Relaxed structures: F-43m ZnS(110) on R-3 Y6WO12(01-12)

3 cells of ZnS(110) on 1 of Y6WO12(01-12), with [1-1-2] along [01-1-1]; the film is strained by +4.7% and −2.4% in the plane and −0.4% along its normal. The learned potential PET-MAD placed the film on the substrate, for up to three pairs of terminations. DFT then relaxed up to 6 Å on each side of the interface, with the rest of the substrate held and the rest of the film rigid, and the same atoms of each slab alone.

The interface (60 O, 30 S, 5 W, 30 Y and 30 Zn atoms), relaxed in r2SCAN+rVV10:
155
Lattice="6.4185 0 0 0 9.7368 0 0 0 51.84" pbc="T T F"
Y 4.757 5.492 6.671
O 5.141 3.493 6.922
O 2.298 8.449 7.315
O 6.058 6.76 7.54
O 2.605 1.571 7.608
Y 0.389 2.398 7.875
O 3.641 5.606 8.411
Y 1.548 6.46 8.481
W 2.592 9.689 8.595
O 1.448 4.049 8.685
O 4.447 9.332 8.748
Y 3.52 3.224 8.982
O 0.802 0.462 9.059
O 5.582 2.84 9.605
Y 4.769 7.244 9.631
O 2.404 8.078 9.849
O 3.182 1.252 10.201
O 0.284 6.129 10.227
Y 5.463 0.798 10.566
Y 0.582 4.056 10.911
O 2.951 3.86 11.201
O 5.742 8.454 11.175
O 3.769 6.449 11.667
O 0.52 2.073 11.836
Y 1.265 7.478 11.751
Y 2.526 1.447 12.439
O 5.376 4.354 12.576
O 4.63 0.777 12.651
W 3.518 4.868 12.746
O 2.406 8.96 12.841
O 1.66 5.382 12.916
Y 4.51 8.29 13.053
Y 5.769 2.277 13.747
O 0.095 7.718 13.69
O 3.3 3.273 13.82
O 4.08 5.95 14.249
O 1.274 1.242 14.339
Y 0.039 5.698 14.605
Y 1.545 8.907 14.956
O 0.31 3.626 15.223
O 3.923 8.655 15.312
O 4.702 1.595 15.742
Y 2.234 2.592 15.815
O 1.489 6.888 15.872
Y 3.493 6.315 16.509
O 6.343 9.223 16.646
O 5.596 5.646 16.721
W 4.485 0 16.816
O 3.373 4.091 16.91
O 2.627 0.514 16.985
Y 5.477 3.422 17.123
O 1.062 2.849 17.759
Y 0.318 7.145 17.816
O 4.267 8.141 17.889
O 5.047 1.081 18.319
O 2.241 6.111 18.409
Y 1.006 0.83 18.675
Y 2.512 4.038 19.026
O 1.277 8.495 19.292
O 4.889 3.787 19.382
O 5.669 6.464 19.812
O 2.456 2.019 19.942
Y 3.2 7.46 19.884
Y 4.46 1.447 20.578
O 0.891 4.354 20.715
O 0.145 0.777 20.79
W 5.452 4.868 20.885
O 4.34 8.96 20.98
O 3.594 5.382 21.055
Y 0.025 8.29 21.192
O 2.039 7.677 21.8
Y 1.293 2.285 21.919
O 5.244 3.283 21.983
O 5.989 5.946 22.365
O 3.198 1.28 22.463
Y 1.957 5.694 22.684
Y 3.462 8.921 23.09
O 5.762 8.48 23.408
O 2.286 3.657 23.461
O 0.208 1.724 24.005
Y 4.188 2.51 24.028
O 3.325 6.899 24.179
Y 5.381 6.386 24.535
O 1.671 9.156 24.49
O 0.994 5.757 24.663
W 6.344 0.032 24.837
O 4.501 0.402 24.814
O 5.225 4.156 25.279
Y 1.113 3.702 25.36
Y 1.97 7.255 25.878
O 6.165 7.977 25.95
O 2.962 2.509 25.978
O 0.24 0.599 26.539
O 2.426 5.248 26.839
Zn 2.068 1.213 27.144
Y 4.127 3.921 27.175
Zn 5.452 8.555 27.76
S 3.119 9.054 27.825
S 0.661 2.963 28.088
S 5.451 6.154 28.162
Zn 1.155 5.186 28.39
S 6.338 9.428 29.809
S 4.08 3.026 29.892
Zn 2.123 8.613 29.904
Zn 6.188 2.043 29.994
Zn 4.356 5.376 30.093
S 2.191 6.248 30.106
Zn 3.11 2.14 31.821
S 0.939 2.958 31.82
Zn 5.321 8.644 31.781
S 3.145 9.501 31.806
Zn 1.034 5.312 31.88
S 5.351 6.279 31.927
Zn 6.361 2.123 33.73
S 4.206 2.99 33.729
Zn 4.222 5.369 33.73
S 2.066 6.236 33.729
Zn 2.082 8.614 33.73
S 6.345 9.482 33.729
Zn 3.152 2.123 35.622
S 0.997 2.99 35.621
Zn 1.013 5.369 35.622
S 5.276 6.236 35.621
Zn 5.292 8.614 35.622
S 3.136 9.482 35.621
Zn 6.361 2.123 37.514
S 4.206 2.99 37.513
Zn 4.222 5.369 37.514
S 2.066 6.236 37.513
Zn 2.082 8.614 37.514
S 6.345 9.482 37.513
Zn 3.152 2.123 39.406
S 0.997 2.99 39.405
Zn 1.013 5.369 39.406
S 5.276 6.236 39.405
Zn 5.292 8.614 39.406
S 3.136 9.482 39.405
Zn 6.356 2.114 41.271
S 4.194 2.983 41.312
Zn 4.217 5.359 41.271
S 2.054 6.229 41.312
Zn 2.077 8.605 41.271
S 6.333 9.475 41.312
S 0.993 2.992 43.174
S 5.272 6.238 43.174
S 3.133 9.484 43.174
Zn 3.149 2.13 43.259
Zn 1.009 5.375 43.259
Zn 5.288 8.621 43.259
Zn 6.071 1.863 44.637
Zn 3.932 5.109 44.637
Zn 1.792 8.355 44.637
S 4.151 2.925 45.182
S 2.012 6.171 45.182
S 6.291 9.416 45.182

The strained slab of F-43m ZnS(110) alone (30 S and 30 Zn atoms), relaxed in r2SCAN+rVV10:
60
Lattice="6.4185 0 0 0 9.7368 0 0 0 30.24" pbc="T T F"
S 0.934 2.928 6.504
S 5.212 6.173 6.505
S 3.072 9.418 6.503
Zn 2.853 1.867 7.047
Zn 0.713 5.114 7.048
Zn 4.992 8.36 7.048
Zn 6.354 2.128 8.43
Zn 4.214 5.374 8.431
Zn 2.075 8.62 8.429
S 4.198 2.989 8.515
S 2.058 6.236 8.516
S 6.338 9.48 8.516
Zn 3.143 2.113 10.417
S 0.981 2.981 10.378
Zn 1.004 5.359 10.417
S 5.26 6.226 10.379
Zn 5.282 8.604 10.417
S 3.12 9.472 10.378
Zn 6.36 2.125 12.285
S 4.205 2.992 12.284
Zn 4.221 5.371 12.285
S 2.065 6.238 12.284
Zn 2.081 8.616 12.285
S 6.344 9.483 12.284
Zn 3.151 2.125 14.177
S 0.996 2.992 14.176
Zn 1.011 5.371 14.177
S 5.274 6.238 14.176
Zn 5.29 8.616 14.177
S 3.135 9.483 14.176
Zn 6.36 2.125 16.069
S 4.205 2.992 16.068
Zn 4.221 5.371 16.069
S 2.065 6.238 16.068
Zn 2.081 8.616 16.069
S 6.344 9.483 16.068
Zn 3.151 2.125 17.961
S 0.996 2.992 17.96
Zn 1.011 5.371 17.961
S 5.274 6.238 17.96
Zn 5.29 8.616 17.961
S 3.135 9.483 17.96
Zn 6.355 2.116 19.826
Zn 4.215 5.361 19.826
Zn 2.076 8.607 19.826
S 4.193 2.985 19.867
S 2.053 6.231 19.867
S 6.332 9.476 19.867
S 0.992 2.994 21.729
S 5.271 6.24 21.729
S 3.132 9.486 21.729
Zn 3.147 2.131 21.814
Zn 1.008 5.377 21.814
Zn 5.287 8.623 21.814
Zn 6.07 1.865 23.192
Zn 3.931 5.111 23.192
Zn 1.791 8.357 23.192
S 4.15 2.927 23.737
S 2.011 6.173 23.737
S 6.29 9.418 23.737

The interface (60 O, 30 S, 5 W, 30 Y and 30 Zn atoms), relaxed in r2SCAN+rVV10:
155
Lattice="6.4185 0 0 0 9.7368 0 0 0 53.76" pbc="T T F"
O 6.116 1.258 7.135
Y 6.283 9.087 7.955
O 2.111 8.631 8.163
Y 0.535 2.374 8.645
O 6.152 7.045 8.618
O 2.733 1.651 8.67
Y 1.646 6.368 9.358
O 4.524 9.268 9.421
O 1.423 4.129 9.597
O 3.716 5.506 9.568
W 2.695 9.717 9.564
O 0.73 0.428 9.792
Y 3.487 3.418 10.018
O 5.558 2.807 10.339
Y 4.873 7.079 10.448
O 2.448 8.135 10.699
O 3.169 1.045 11.149
O 0.381 6.11 11.157
Y 5.491 0.79 11.447
Y 0.536 4.03 11.747
O 5.745 8.457 12.046
O 2.902 3.747 12.153
O 3.763 6.407 12.571
Y 1.268 7.479 12.647
O 0.501 2.033 12.68
Y 2.526 1.447 13.341
O 5.376 4.354 13.478
O 4.63 0.777 13.553
W 3.518 4.868 13.648
O 2.406 8.96 13.742
O 1.66 5.382 13.817
Y 4.51 8.29 13.954
Y 5.769 2.277 14.648
O 0.095 7.718 14.591
O 3.3 3.273 14.721
O 1.274 1.242 15.241
O 4.08 5.95 15.151
Y 0.039 5.698 15.507
Y 1.545 8.907 15.858
O 0.31 3.626 16.124
O 3.923 8.655 16.214
O 4.702 1.595 16.643
Y 2.234 2.592 16.716
O 1.489 6.888 16.774
Y 3.493 6.315 17.41
O 6.343 9.223 17.547
O 5.596 5.646 17.622
W 4.485 0 17.717
O 3.373 4.091 17.812
O 2.627 0.514 17.886
Y 5.477 3.422 18.024
O 1.062 2.849 18.66
Y 0.318 7.145 18.718
O 4.267 8.141 18.79
O 5.047 1.081 19.22
O 2.241 6.111 19.31
Y 1.006 0.83 19.576
Y 2.512 4.038 19.927
O 1.277 8.495 20.193
O 4.889 3.787 20.283
O 5.669 6.464 20.713
O 2.456 2.019 20.843
Y 3.2 7.46 20.786
Y 4.46 1.447 21.48
O 0.891 4.354 21.617
O 0.145 0.777 21.692
W 5.452 4.868 21.787
O 4.34 8.96 21.881
O 3.594 5.382 21.956
Y 0.025 8.29 22.093
Y 1.294 2.254 22.813
O 2.049 7.709 22.751
O 5.229 3.319 22.874
O 6.032 6.002 23.279
O 3.227 1.258 23.395
Y 1.979 5.686 23.637
Y 3.489 8.927 23.998
O 5.828 8.784 24.237
O 2.215 3.632 24.276
O 0.187 1.637 24.858
Y 4.135 2.615 24.984
O 3.383 6.898 25.07
Y 5.422 6.23 25.436
O 1.854 9.272 25.65
O 1.095 5.599 25.719
W 6.35 9.713 25.846
O 4.524 0.444 26.036
O 5.265 4.175 25.957
Y 0.974 3.44 26.153
O 6.232 8.009 26.633
O 2.819 2.564 26.713
Y 1.969 7.258 26.773
O 0.5 0.874 27.479
Y 2.844 0.632 27.555
O 3.063 8.313 28.232
S 2.188 5.052 29.247
Zn 6.374 0.551 29.455
S 0.089 8.02 29.54
S 4.384 1.729 29.563
Zn 4.083 3.979 29.808
Zn 2.318 7.447 29.799
S 1.171 1.699 31.221
Zn 1.191 4.105 31.211
S 5.448 4.956 31.364
Zn 5.534 7.348 31.447
Zn 3.334 0.854 31.466
S 3.407 8.251 31.594
Zn 0.18 0.878 33.224
S 2.231 4.922 33.204
S 4.427 1.742 33.308
Zn 4.416 4.1 33.296
Zn 2.262 7.286 33.346
S 0.155 8.233 33.331
Zn 3.357 0.854 35.175
S 1.202 1.721 35.174
Zn 1.218 4.099 35.175
S 5.481 4.967 35.174
Zn 5.497 7.345 35.175
S 3.341 8.213 35.174
Zn 0.148 0.854 37.067
S 4.411 1.721 37.066
Zn 4.427 4.099 37.067
S 2.271 4.967 37.066
Zn 2.288 7.345 37.067
S 0.132 8.213 37.066
Zn 3.357 0.854 38.959
S 1.202 1.721 38.958
Zn 1.218 4.099 38.959
S 5.481 4.967 38.958
Zn 5.497 7.345 38.959
S 3.341 8.213 38.958
S 4.411 1.721 40.85
S 2.271 4.967 40.85
S 0.132 8.213 40.85
Zn 0.148 0.854 40.851
Zn 4.427 4.099 40.851
Zn 2.288 7.345 40.851
Zn 3.352 0.845 42.716
Zn 1.213 4.09 42.716
Zn 5.492 7.336 42.716
S 1.19 1.714 42.757
S 5.469 4.96 42.757
S 3.329 8.205 42.757
S 4.408 1.723 44.618
S 2.268 4.969 44.618
S 0.129 8.214 44.618
Zn 0.144 0.86 44.703
Zn 4.423 4.106 44.703
Zn 2.284 7.351 44.703
Zn 3.067 0.594 46.082
Zn 0.928 3.84 46.082
Zn 5.207 7.086 46.082
S 1.147 1.656 46.626
S 5.426 4.902 46.626
S 3.287 8.147 46.626
